Relaxed structures from a DFT study of an adatom of Te on free-standing monolayer GaTe

They can include metastable forms and reference structures, such as a clean host or a free molecule. Learned potentials proposed many of the starting structures, and made any amorphous part.

A slab (Ga72Te73, charge +1, net moment 1 μB), relaxed in rev-vdW-DF2:
145
Lattice="24.6431 0 0 -12.3216 21.3416 0 0 0 21" pbc="T T F"
Te -0.005 2.402 6.865
Te 4.113 2.406 6.857
Te 8.217 2.374 6.912
Te 12.324 2.375 6.906
Te 16.428 2.373 6.907
Te 20.534 2.372 6.916
Te -2.059 5.933 6.907
Te 2.052 5.933 6.911
Te 6.166 5.935 6.905
Te 10.27 5.928 6.906
Te 14.375 5.928 6.909
Te 18.48 5.928 6.906
Te -4.107 9.482 6.905
Te -0.001 9.487 6.903
Te 4.105 9.488 6.906
Te 8.214 9.484 6.908
Te 12.323 9.482 6.906
Te 16.427 9.481 6.905
Te -6.162 13.032 6.915
Te -2.051 13.04 6.909
Te 2.053 13.043 6.903
Te 6.157 13.042 6.908
Te 10.265 13.033 6.908
Te 14.374 13.038 6.911
Te -8.192 16.576 6.859
Te -4.107 16.6 6.927
Te 0.004 16.599 6.907
Te 4.105 16.6 6.904
Te 8.21 16.6 6.916
Te 12.295 16.576 6.855
Te -6.13 20.149 6.862
Te 10.239 20.146 6.866
Te -2.046 20.162 6.916
Te 2.055 20.158 6.904
Te 6.155 20.159 6.911
Te -10.265 20.153 6.96
Ga 4.165 0.039 8.104
Ga 24.592 0.031 8.104
Ga 14.371 17.712 8.104
Ga 8.221 0.003 8.184
Ga 12.334 0.009 8.188
Ga 16.423 0.007 8.188
Ga 20.528 0 8.185
Ga -2.057 3.566 8.183
Ga 2.055 3.557 8.166
Ga 6.163 3.568 8.179
Ga 10.276 3.562 8.188
Ga 14.376 3.559 8.188
Ga 18.474 3.562 8.189
Ga -0.007 7.12 8.184
Ga 4.112 7.119 8.182
Ga 8.221 7.115 8.186
Ga 12.323 7.112 8.187
Ga 16.427 7.112 8.188
Ga 20.529 7.115 8.187
Ga -2.055 10.666 8.185
Ga 2.051 10.673 8.184
Ga 6.16 10.67 8.184
Ga 10.27 10.661 8.186
Ga 14.375 10.661 8.188
Ga 18.481 10.655 8.187
Ga -4.105 14.216 8.183
Ga 0.004 14.227 8.184
Ga 4.103 14.229 8.184
Ga 8.212 14.221 8.182
Ga 12.315 14.221 8.179
Ga 16.43 14.221 8.182
Ga -6.172 17.791 8.166
Ga -2.041 17.789 8.185
Ga 2.056 17.789 8.186
Ga 6.151 17.788 8.186
Ga 10.273 17.785 8.167
Ga 8.228 0.006 10.647
Ga 12.333 0.009 10.645
Ga 16.422 0.006 10.645
Ga 20.52 0.001 10.648
Ga 4.308 0.139 10.556
Ga 24.428 0.13 10.556
Ga -2.062 3.573 10.645
Ga 2.058 3.558 10.628
Ga 6.167 3.573 10.641
Ga 10.276 3.562 10.645
Ga 14.376 3.559 10.646
Ga 18.475 3.562 10.646
Ga -0.006 7.12 10.641
Ga 4.112 7.118 10.639
Ga 8.223 7.116 10.643
Ga 12.324 7.112 10.645
Ga 16.427 7.112 10.646
Ga 20.528 7.116 10.644
Ga -2.055 10.667 10.643
Ga 2.051 10.673 10.641
Ga 6.161 10.67 10.643
Ga 10.27 10.66 10.644
Ga 14.375 10.661 10.644
Ga 18.481 10.655 10.644
Ga -4.107 14.219 10.643
Ga 0.003 14.227 10.642
Ga 4.103 14.229 10.642
Ga 8.213 14.222 10.64
Ga 12.312 14.215 10.641
Ga 16.431 14.213 10.646
Ga 14.36 17.544 10.554
Ga -6.174 17.79 10.63
Ga -2.045 17.789 10.643
Ga 2.056 17.789 10.644
Ga 6.152 17.788 10.643
Ga 10.275 17.781 10.63
Te -10.261 20.149 11.443
Te 0.002 2.391 11.943
Te 4.109 2.395 11.949
Te 8.213 2.376 11.919
Te 12.323 2.374 11.928
Te 16.428 2.373 11.928
Te 20.536 2.373 11.92
Te -2.057 5.935 11.925
Te 2.053 5.923 11.908
Te 6.164 5.935 11.921
Te 10.27 5.929 11.927
Te 14.375 5.928 11.926
Te 18.481 5.929 11.928
Te -4.106 9.484 11.926
Te 0.001 9.486 11.924
Te 4.104 9.486 11.919
Te 8.213 9.485 11.922
Te 12.322 9.483 11.927
Te 16.427 9.482 11.928
Te -6.16 13.033 11.916
Te -2.052 13.042 11.918
Te 2.053 13.042 11.924
Te 6.159 13.044 11.918
Te 10.265 13.035 11.918
Te 14.372 13.04 11.918
Te -8.211 16.592 11.937
Te -4.118 16.605 11.898
Te 0.001 16.598 11.921
Te 4.106 16.598 11.925
Te 8.22 16.603 11.906
Te 12.307 16.586 11.948
Te 10.257 20.148 11.942
Te -6.155 20.156 11.936
Te -2.046 20.16 11.918
Te 2.055 20.156 11.928
Te 6.153 20.157 11.924
Te -10.3 20.159 14.145

A slab (Ga72Te73), relaxed in rev-vdW-DF2:
145
Lattice="24.6431 0 0 -12.3216 21.3416 0 0 0 21" pbc="T T F"
Te -0.002 2.397 6.817
Te 4.11 2.397 6.816
Te -8.192 16.583 6.814
Te 12.3 16.583 6.813
Te -6.136 20.144 6.816
Te 10.245 20.145 6.817
Te 8.214 2.371 6.864
Te 12.322 2.372 6.855
Te 16.428 2.372 6.856
Te 20.537 2.371 6.864
Te -2.056 5.931 6.857
Te 2.054 5.925 6.868
Te 6.164 5.932 6.857
Te 10.268 5.929 6.855
Te 14.375 5.928 6.856
Te 18.482 5.929 6.855
Te -4.106 9.486 6.857
Te 0.001 9.486 6.858
Te 4.107 9.486 6.858
Te 8.213 9.486 6.857
Te 12.321 9.484 6.854
Te 16.429 9.484 6.854
Te -6.159 13.038 6.855
Te -2.053 13.043 6.857
Te 2.054 13.042 6.859
Te 6.16 13.043 6.857
Te 10.266 13.038 6.855
Te 14.375 13.042 6.861
Te -4.11 16.601 6.868
Te 0 16.599 6.858
Te 4.107 16.599 6.858
Te 8.217 16.601 6.867
Te -10.266 20.153 6.914
Te -2.049 20.157 6.857
Te 2.054 20.155 6.857
Te 6.157 20.157 6.857
Ga 4.16 0.03 8.085
Ga 12.324 0.002 8.135
Ga 16.426 0.002 8.136
Ga 24.593 0.029 8.084
Ga 2.054 3.544 8.132
Ga -2.049 3.561 8.135
Ga 6.156 3.56 8.135
Ga 10.271 3.559 8.135
Ga 14.375 3.557 8.134
Ga 18.48 3.559 8.135
Ga -4.11 7.116 8.135
Ga -0.003 7.116 8.137
Ga 4.111 7.116 8.137
Ga 8.217 7.116 8.135
Ga 12.322 7.114 8.134
Ga 16.429 7.114 8.134
Ga -6.161 10.668 8.134
Ga -2.053 10.671 8.136
Ga 2.054 10.671 8.137
Ga 6.161 10.671 8.136
Ga 10.268 10.668 8.134
Ga 14.375 10.668 8.133
Ga -8.209 14.229 8.132
Ga -4.107 14.224 8.136
Ga 0 14.228 8.137
Ga 4.107 14.228 8.137
Ga 8.215 14.224 8.136
Ga 12.316 14.23 8.131
Ga 14.375 17.72 8.084
Ga -6.172 17.79 8.131
Ga -2.051 17.787 8.136
Ga 2.054 17.785 8.136
Ga 6.158 17.787 8.137
Ga 10.28 17.789 8.13
Ga -4.106 21.336 8.134
Ga 8.214 21.336 8.135
Ga 4.257 0.087 10.541
Ga 24.493 0.087 10.54
Ga 14.375 17.61 10.541
Ga 12.323 0.002 10.592
Ga 16.427 0.002 10.592
Ga 2.054 3.537 10.595
Ga -2.042 3.557 10.596
Ga 6.148 3.556 10.596
Ga 10.268 3.558 10.591
Ga 14.375 3.557 10.591
Ga 18.481 3.558 10.591
Ga -4.11 7.115 10.592
Ga -0.003 7.114 10.593
Ga 4.11 7.114 10.593
Ga 8.217 7.115 10.592
Ga 12.321 7.115 10.591
Ga 16.429 7.115 10.591
Ga -6.162 10.67 10.59
Ga -2.054 10.672 10.593
Ga 2.054 10.671 10.593
Ga 6.161 10.672 10.593
Ga 10.269 10.67 10.591
Ga 14.375 10.671 10.589
Ga -8.21 14.241 10.593
Ga -4.109 14.226 10.592
Ga 0 14.228 10.593
Ga 4.108 14.228 10.594
Ga 8.217 14.227 10.592
Ga 12.317 14.241 10.592
Ga -6.18 17.795 10.595
Ga -2.053 17.787 10.593
Ga 2.053 17.785 10.594
Ga 6.16 17.787 10.593
Ga 10.287 17.794 10.594
Ga -4.115 21.332 10.595
Ga 8.222 21.332 10.596
Te -10.268 20.155 11.52
Te -0.001 2.38 11.909
Te 4.108 2.38 11.91
Te 8.212 2.37 11.86
Te 12.321 2.373 11.87
Te 16.429 2.373 11.87
Te 20.538 2.37 11.86
Te -2.057 5.929 11.869
Te 2.053 5.918 11.86
Te 6.164 5.929 11.869
Te 10.269 5.928 11.87
Te 14.375 5.929 11.868
Te 18.481 5.928 11.87
Te -4.108 9.486 11.87
Te 0 9.485 11.871
Te 4.107 9.485 11.871
Te 8.215 9.486 11.87
Te 12.322 9.486 11.869
Te 16.427 9.486 11.869
Te -6.163 13.041 11.867
Te -2.055 13.044 11.871
Te 2.054 13.042 11.871
Te 6.162 13.044 11.871
Te 10.27 13.041 11.867
Te 14.375 13.046 11.857
Te -8.208 16.594 11.911
Te -4.117 16.604 11.86
Te -0.001 16.599 11.871
Te 4.108 16.599 11.872
Te 8.224 16.605 11.859
Te 12.315 16.594 11.91
Te -6.153 20.152 11.91
Te -2.052 20.159 11.868
Te 2.053 20.157 11.87
Te 6.159 20.158 11.869
Te 10.261 20.152 11.909
Te -10.267 20.147 14.187

A slab (Ga72Te73, charge -1, net moment 1 μB), relaxed in rev-vdW-DF2:
145
Lattice="24.6431 0 0 -12.3216 21.3416 0 0 0 21" pbc="T T F"
Te 0.013 2.397 6.728
Te 16.429 2.37 6.747
Te 14.373 5.93 6.747
Te 18.484 5.929 6.747
Te -6.151 13.047 6.745
Te -2.053 20.145 6.745
Te 10.252 20.132 6.728
Te 4.106 2.339 6.822
Te 8.205 2.378 6.75
Te 12.317 2.369 6.751
Te 20.544 2.367 6.757
Te -2.051 5.929 6.756
Te 2.061 5.916 6.775
Te 6.156 5.919 6.771
Te 10.264 5.929 6.754
Te -4.106 9.49 6.753
Te 0.002 9.486 6.765
Te 4.107 9.484 6.769
Te 8.212 9.486 6.764
Te 12.319 9.488 6.754
Te 16.428 9.491 6.751
Te 2.052 13.043 6.769
Te 6.162 13.043 6.769
Te 14.364 13.047 6.75
Te -2.059 13.052 6.77
Te 10.274 13.051 6.771
Te -8.207 16.613 6.808
Te -4.141 16.619 6.835
Te -0.011 16.599 6.77
Te 4.108 16.597 6.765
Te 8.229 16.599 6.775
Te 12.349 16.617 6.822
Te -10.25 20.145 6.85
Te -6.169 20.143 6.808
Te 2.05 20.153 6.753
Te 6.161 20.153 6.756
Ga 24.611 0.019 8.047
Ga -2.036 3.551 8.027
Ga 10.258 3.552 8.028
Ga 14.373 3.556 8.022
Ga 18.486 3.555 8.022
Ga -4.106 7.117 8.027
Ga 0.004 7.109 8.037
Ga 4.107 7.11 8.049
Ga 8.211 7.11 8.037
Ga 12.318 7.116 8.027
Ga 16.429 7.117 8.022
Ga -6.161 10.683 8.026
Ga -2.056 10.675 8.036
Ga 2.054 10.671 8.043
Ga 6.16 10.671 8.043
Ga 10.27 10.676 8.037
Ga 14.374 10.682 8.028
Ga -0.004 14.23 8.048
Ga 4.108 14.228 8.043
Ga 8.218 14.229 8.049
Ga 2.049 17.785 8.037
Ga 6.167 17.784 8.037
Ga -0.011 21.335 8.027
Ga 4.105 21.339 8.028
Ga 8.228 21.329 8.027
Ga 8.226 0.004 8.052
Ga 2.047 3.543 8.065
Ga 6.163 3.548 8.062
Ga -4.118 14.226 8.061
Ga 12.33 14.231 8.062
Ga 16.431 14.216 8.052
Ga -10.239 17.78 8.145
Ga -6.191 17.802 8.147
Ga -2.057 17.795 8.061
Ga 10.277 17.797 8.065
Ga -8.196 21.319 8.145
Ga -2.037 3.547 10.485
Ga 2.046 3.539 10.525
Ga 6.164 3.547 10.52
Ga 10.254 3.547 10.485
Ga 14.372 3.556 10.478
Ga 18.485 3.556 10.478
Ga -4.106 7.12 10.484
Ga 0.001 7.109 10.495
Ga 4.107 7.108 10.506
Ga 8.212 7.111 10.494
Ga 12.318 7.116 10.484
Ga 16.428 7.117 10.478
Ga -6.165 10.689 10.484
Ga -2.057 10.673 10.494
Ga 2.053 10.67 10.5
Ga 6.161 10.671 10.5
Ga 10.269 10.674 10.494
Ga 14.377 10.688 10.485
Ga -4.121 14.224 10.518
Ga -0.005 14.231 10.505
Ga 4.107 14.229 10.5
Ga 8.219 14.23 10.506
Ga 12.332 14.23 10.52
Ga -8.215 14.311 10.509
Ga -2.058 17.799 10.518
Ga 2.05 17.786 10.494
Ga 6.166 17.786 10.495
Ga 10.28 17.8 10.525
Ga -12.286 21.321 10.53
Ga -4.18 21.301 10.509
Ga -0.017 21.336 10.484
Ga 4.103 21.338 10.484
Ga 8.232 21.332 10.485
Ga -10.225 17.762 10.615
Ga -6.201 17.808 10.62
Ga -8.173 21.316 10.615
Te -0.016 2.382 11.803
Te 4.111 2.388 11.818
Te 8.224 2.363 11.774
Te 12.322 2.372 11.753
Te 16.428 2.374 11.754
Te 20.536 2.371 11.75
Te -2.06 5.926 11.758
Te 2.05 5.93 11.779
Te 6.167 5.932 11.781
Te 10.27 5.924 11.76
Te 14.376 5.928 11.753
Te 18.48 5.928 11.754
Te -4.115 9.489 11.761
Te -0.004 9.483 11.768
Te 4.107 9.487 11.776
Te 8.217 9.484 11.769
Te 12.327 9.485 11.76
Te 16.428 9.485 11.753
Te -6.176 13.037 11.775
Te -2.053 13.037 11.779
Te 2.054 13.042 11.775
Te 6.159 13.042 11.776
Te 10.267 13.035 11.781
Te 14.388 13.038 11.774
Te -4.096 16.593 11.797
Te 0.004 16.601 11.78
Te 4.107 16.603 11.768
Te 8.211 16.602 11.779
Te 12.309 16.587 11.818
Te -2.057 20.172 11.775
Te 2.046 20.161 11.761
Te 6.16 20.163 11.758
Te 10.251 20.164 11.803
Te -8.203 16.58 11.952
Te -10.199 20.117 11.961
Te -6.138 20.156 11.951
Te -8.735 19.27 14.272

A slab (Ga72Te73, charge -2), relaxed in r2SCAN+rVV10:
145
Lattice="24.3866 0 0 -12.1933 21.1194 0 0 0 21" pbc="T T F"
Te 16.258 2.341 6.749
Te 0.023 2.359 6.737
Te 8.107 2.358 6.739
Te 14.222 5.868 6.748
Te 18.294 5.868 6.748
Te -6.073 12.918 6.735
Te 14.203 12.918 6.734
Te -2.032 19.921 6.739
Te 10.162 19.92 6.737
Te 12.181 2.339 6.759
Te 20.336 2.339 6.76
Te 2.045 5.847 6.793
Te 6.085 5.846 6.792
Te -2.025 5.865 6.764
Te 10.155 5.865 6.764
Te -4.061 9.392 6.763
Te 0.004 9.387 6.778
Te 4.065 9.382 6.787
Te 8.127 9.387 6.778
Te 12.191 9.393 6.763
Te 16.258 9.4 6.758
Te -2.042 12.925 6.791
Te 2.029 12.908 6.787
Te 6.101 12.908 6.786
Te 10.172 12.926 6.791
Te -0.022 16.425 6.792
Te 4.065 16.423 6.779
Te 8.152 16.425 6.792
Te 2.029 19.941 6.765
Te 6.102 19.941 6.764
Te 4.065 2.269 6.918
Te -8.128 16.454 6.909
Te -4.13 16.464 6.917
Te 12.26 16.464 6.916
Te -10.135 19.931 6.913
Te -6.122 19.931 6.908
Ga -2.002 3.505 8.013
Ga 10.133 3.505 8.013
Ga 14.219 3.515 8.002
Ga 18.297 3.515 8.002
Ga -4.058 7.042 8.013
Ga 0.007 7.031 8.029
Ga 8.122 7.031 8.029
Ga 12.188 7.043 8.012
Ga 16.258 7.047 8.001
Ga -6.094 10.591 8.011
Ga -2.035 10.569 8.028
Ga 2.033 10.559 8.039
Ga 6.097 10.559 8.039
Ga 10.165 10.57 8.028
Ga 14.224 10.593 8.01
Ga -0.006 14.083 8.05
Ga 4.065 14.079 8.039
Ga 8.136 14.083 8.05
Ga 2.022 17.597 8.029
Ga 6.108 17.597 8.029
Ga -0.026 21.101 8.013
Ga 4.065 21.112 8.013
Ga 8.158 21.101 8.012
Ga 8.167 0.021 8.077
Ga 24.347 0.022 8.076
Ga 2.02 3.5 8.078
Ga 6.11 3.5 8.078
Ga 4.065 7.031 8.05
Ga 16.258 14.033 8.074
Ga -4.087 14.077 8.076
Ga 12.218 14.078 8.075
Ga -2.043 17.62 8.078
Ga 10.173 17.62 8.077
Ga -10.107 17.628 8.265
Ga -6.15 17.63 8.263
Ga -8.127 21.057 8.264
Ga -1.995 3.491 10.441
Ga 10.125 3.491 10.441
Ga 14.219 3.516 10.427
Ga 18.297 3.516 10.428
Ga -4.057 7.044 10.438
Ga 12.187 7.044 10.437
Ga 16.258 7.048 10.427
Ga -6.102 10.606 10.439
Ga 14.232 10.607 10.439
Ga -0.042 21.101 10.442
Ga 4.065 21.111 10.438
Ga 8.173 21.101 10.441
Ga 2.016 3.496 10.505
Ga 6.113 3.496 10.505
Ga 0.004 7.032 10.456
Ga 4.065 7.029 10.477
Ga 8.126 7.032 10.456
Ga -2.036 10.566 10.456
Ga 2.032 10.559 10.465
Ga 6.099 10.559 10.465
Ga 10.166 10.567 10.455
Ga -4.093 14.076 10.503
Ga -0.009 14.085 10.477
Ga 4.065 14.081 10.465
Ga 8.139 14.085 10.476
Ga 12.223 14.077 10.503
Ga -8.129 14.267 10.497
Ga -2.044 17.625 10.505
Ga 2.024 17.599 10.457
Ga 6.106 17.6 10.456
Ga 10.175 17.625 10.504
Ga -12.033 21.026 10.5
Ga -4.227 21.026 10.5
Ga -10.087 17.638 10.718
Ga -6.168 17.64 10.717
Ga -8.126 21.035 10.718
Te -0.014 2.323 11.734
Te 8.143 2.324 11.733
Te 12.191 2.345 11.678
Te 16.258 2.349 11.681
Te 20.326 2.344 11.678
Te -2.036 5.855 11.69
Te 2.025 5.872 11.73
Te 6.104 5.872 11.73
Te 10.166 5.856 11.69
Te 14.228 5.865 11.681
Te 18.288 5.865 11.681
Te -4.076 9.388 11.689
Te -0.005 9.383 11.708
Te 4.065 9.388 11.721
Te 8.136 9.383 11.708
Te 12.206 9.388 11.689
Te 16.258 9.39 11.676
Te -6.124 12.905 11.731
Te -2.031 12.897 11.73
Te 2.034 12.906 11.72
Te 6.097 12.906 11.721
Te 10.161 12.897 11.729
Te 14.253 12.906 11.731
Te 0.009 16.429 11.731
Te 4.065 16.433 11.708
Te 8.122 16.429 11.73
Te -2.045 19.969 11.733
Te 2.026 19.955 11.691
Te 6.105 19.955 11.69
Te 10.174 19.968 11.734
Te 4.065 2.374 11.776
Te -4.04 16.411 11.774
Te 12.17 16.411 11.775
Te -8.127 16.447 12.098
Te -10.141 19.934 12.096
Te -6.115 19.933 12.098
Te -8.134 18.768 14.266

A slab (Ga72Te73, charge -2), relaxed in rev-vdW-DF2:
145
Lattice="24.6431 0 0 -12.3216 21.3416 0 0 0 21" pbc="T T F"
Te 4.085 2.388 6.704
Te 8.202 2.363 6.734
Te 12.322 2.367 6.722
Te 16.441 2.363 6.734
Te 20.558 2.388 6.705
Te 6.154 5.926 6.737
Te 10.264 5.93 6.721
Te 14.379 5.93 6.722
Te 18.489 5.926 6.737
Te 8.212 9.49 6.737
Te 12.322 9.5 6.732
Te 16.431 9.49 6.737
Te 10.239 13.051 6.7
Te 14.404 13.051 6.7
Te -6.156 20.127 6.705
Te 6.157 20.128 6.705
Te -2.058 20.151 6.738
Te 2.058 20.151 6.738
Te -2.042 5.907 6.765
Te 2.042 5.907 6.765
Te -4.105 9.486 6.751
Te 0 9.48 6.758
Te 4.105 9.486 6.751
Te -2.057 13.044 6.759
Te 2.057 13.044 6.758
Te -6.173 13.063 6.765
Te 6.173 13.063 6.765
Te -4.131 16.599 6.766
Te 0 16.596 6.752
Te 4.131 16.599 6.765
Te 0 2.292 6.896
Te -8.284 16.638 6.898
Te 8.284 16.638 6.897
Te 12.322 16.626 6.888
Te -10.293 20.14 6.887
Te 10.294 20.14 6.887
Ga 6.129 3.541 8.003
Ga 18.514 3.541 8.003
Ga 10.261 3.553 7.994
Ga 14.382 3.553 7.994
Ga -4.1 7.105 8.02
Ga 0 7.105 8.04
Ga 4.1 7.105 8.019
Ga 8.208 7.117 8.004
Ga 12.321 7.122 7.993
Ga 16.435 7.117 8.005
Ga -6.165 10.681 8.019
Ga -2.054 10.67 8.029
Ga 2.054 10.67 8.029
Ga 6.165 10.681 8.019
Ga 10.265 10.707 8.001
Ga 14.378 10.707 8.001
Ga -4.115 14.231 8.041
Ga 0 14.227 8.029
Ga 4.115 14.231 8.04
Ga -2.065 17.782 8.02
Ga 2.065 17.782 8.02
Ga -4.136 21.321 8.003
Ga 0 21.334 8.005
Ga 4.136 21.322 8.003
Ga 4.153 0.025 8.075
Ga 20.492 0.025 8.074
Ga 2.07 3.535 8.07
Ga 22.574 3.536 8.069
Ga 8.242 14.223 8.069
Ga 12.322 14.168 8.075
Ga 16.401 14.223 8.07
Ga -6.171 17.809 8.071
Ga 6.171 17.808 8.07
Ga 10.327 17.815 8.256
Ga 14.316 17.816 8.257
Ga 12.322 21.276 8.254
Ga 12.321 7.121 10.45
Ga 2.077 3.534 10.528
Ga 6.124 3.528 10.462
Ga 18.518 3.529 10.462
Ga 22.566 3.534 10.528
Ga 10.262 3.553 10.45
Ga 14.381 3.554 10.45
Ga -4.104 7.106 10.478
Ga 0 7.102 10.498
Ga 4.104 7.106 10.478
Ga 8.207 7.118 10.461
Ga 16.436 7.118 10.461
Ga -6.166 10.677 10.478
Ga -2.055 10.67 10.486
Ga 2.055 10.67 10.486
Ga 6.166 10.677 10.477
Ga 10.275 10.719 10.461
Ga 14.368 10.719 10.461
Ga -4.117 14.233 10.499
Ga 0 14.229 10.486
Ga 4.117 14.233 10.498
Ga 8.248 14.218 10.528
Ga 16.395 14.218 10.529
Ga 12.322 14.434 10.537
Ga -6.17 17.816 10.529
Ga -2.062 17.785 10.479
Ga 2.062 17.785 10.478
Ga 6.17 17.816 10.529
Ga -8.385 21.242 10.536
Ga 8.382 21.244 10.534
Ga -4.15 21.324 10.463
Ga 0 21.333 10.462
Ga 4.149 21.324 10.463
Ga 10.337 17.823 10.743
Ga 14.305 17.824 10.744
Ga 12.322 21.264 10.74
Te 8.212 2.37 11.718
Te 12.321 2.374 11.723
Te 16.431 2.37 11.719
Te 6.165 5.916 11.731
Te 10.27 5.927 11.723
Te 14.373 5.927 11.723
Te 18.478 5.916 11.731
Te -4.114 9.482 11.748
Te 4.113 9.482 11.748
Te 8.228 9.488 11.729
Te 12.321 9.489 11.717
Te 16.415 9.487 11.73
Te 0 16.606 11.749
Te -2.062 20.165 11.731
Te 2.062 20.165 11.731
Te 0 2.404 11.815
Te 4.126 2.354 11.782
Te 20.517 2.354 11.782
Te -2.061 5.935 11.771
Te 2.061 5.935 11.771
Te 0 9.487 11.76
Te -6.16 13.032 11.771
Te -2.052 13.041 11.761
Te 2.052 13.041 11.76
Te 6.159 13.032 11.771
Te 10.293 13.034 11.783
Te 14.35 13.034 11.783
Te -8.187 16.583 11.816
Te -4.098 16.602 11.772
Te 4.098 16.602 11.772
Te 8.187 16.582 11.816
Te -6.166 20.18 11.783
Te 6.166 20.18 11.782
Te 10.29 20.145 12.148
Te 12.321 16.636 12.165
Te -10.294 20.144 12.153
Te 12.323 18.96 14.3
